Relaxed surfaces of Ta5Ge2As (I4/mcm)

Miller indices refer to the conventional cell with roughly a = 6.7 Å, c = 11.9 Å. A slab's termination, or an adsorbate's site, needn't be the most stable one. Unless it was free, the lattice is the bulk crystal's, which may come from another functional.

A (001) slab (4 As, 8 Ge and 20 Ta atoms), relaxed in RPBE with the first 16 atoms held:
32
Lattice="6.6784 0 0 0 6.6784 0 0 0 25.2273" pbc="T T F"
As 0 0 5.613
As 3.339 3.339 5.613
Ta 2.303 1.036 6.418
Ta 5.643 2.303 6.418
Ta 1.036 4.375 6.418
Ta 4.375 5.643 6.418
Ta 4.438 1.099 8.499
Ta 1.099 2.24 8.499
Ta 5.579 4.438 8.499
Ta 2.24 5.579 8.499
Ta 0 0 10.42
Ge 2.424 0.915 10.42
Ge 5.763 2.424 10.42
Ta 3.339 3.339 10.42
Ge 0.915 4.254 10.42
Ge 4.254 5.763 10.42
Ta 4.405 1.066 12.326
Ta 1.066 2.273 12.326
Ta 5.612 4.405 12.326
Ta 2.273 5.612 12.326
As 0 0 13.517
As 3.339 3.339 13.517
Ta 2.28 1.059 14.677
Ta 5.619 2.28 14.677
Ta 1.059 4.398 14.677
Ta 4.398 5.619 14.677
Ta 0 0 16.288
Ta 3.339 3.339 16.288
Ge 4.264 0.924 16.726
Ge 0.924 2.415 16.726
Ge 5.754 4.264 16.726
Ge 2.415 5.754 16.726

A (001) slab with O added as an adsorbate (4 As, 8 Ge, 1 O and 20 Ta atoms), relaxed in RPBE with the first 16 atoms held:
33
Lattice="6.6784 0 0 0 6.6784 0 0 0 25.2273" pbc="T T F"
Ge 4.263 0.924 6.023
Ge 0.924 2.415 6.023
Ge 5.754 4.263 6.023
Ge 2.415 5.754 6.023
Ta 0 0 6.465
Ta 3.339 3.339 6.465
Ta 2.279 1.06 8.071
Ta 5.619 2.279 8.071
Ta 1.06 4.399 8.071
Ta 4.399 5.619 8.071
As 0 0 9.253
As 3.339 3.339 9.253
Ta 4.408 1.069 10.42
Ta 1.069 2.27 10.42
Ta 5.609 4.408 10.42
Ta 2.27 5.609 10.42
Ta 0 0 12.319
Ge 2.437 0.902 12.336
Ge 5.766 2.427 12.328
Ta 3.339 3.339 12.319
Ge 0.913 4.252 12.329
Ge 4.242 5.776 12.336
Ta 1.09 2.247 14.209
Ta 5.586 4.43 14.209
Ta 4.439 1.099 14.284
Ta 2.241 5.58 14.285
Ta 5.698 2.359 16.31
Ta 0.978 4.318 16.308
Ta 2.308 1.03 16.5
Ta 4.37 5.647 16.5
As 3.338 3.339 17.071
As 0 6.677 17.071
O 3.338 0 17.775

A (001) slab (4 As, 8 Ge and 20 Ta atoms), relaxed in RPBE with the first 16 atoms held:
32
Lattice="6.6784 0 0 0 6.6784 0 0 0 25.2273" pbc="T T F"
Ge 4.263 0.924 6.023
Ge 0.924 2.415 6.023
Ge 5.754 4.263 6.023
Ge 2.415 5.754 6.023
Ta 0 0 6.465
Ta 3.339 3.339 6.465
Ta 2.279 1.06 8.071
Ta 5.619 2.279 8.071
Ta 1.06 4.399 8.071
Ta 4.399 5.619 8.071
As 0 0 9.253
As 3.339 3.339 9.253
Ta 4.408 1.069 10.42
Ta 1.069 2.27 10.42
Ta 5.609 4.408 10.42
Ta 2.27 5.609 10.42
Ta 0 0 12.332
Ge 2.434 0.906 12.326
Ge 5.773 2.434 12.326
Ta 3.339 3.339 12.332
Ge 0.906 4.245 12.327
Ge 4.245 5.773 12.326
Ta 4.442 1.102 14.243
Ta 1.102 2.236 14.245
Ta 5.575 4.441 14.245
Ta 2.238 5.577 14.243
Ta 2.307 1.031 16.327
Ta 5.644 2.305 16.327
Ta 1.033 4.372 16.325
Ta 4.37 5.646 16.327
As 3.338 3.339 17.114
As 0 6.677 17.114
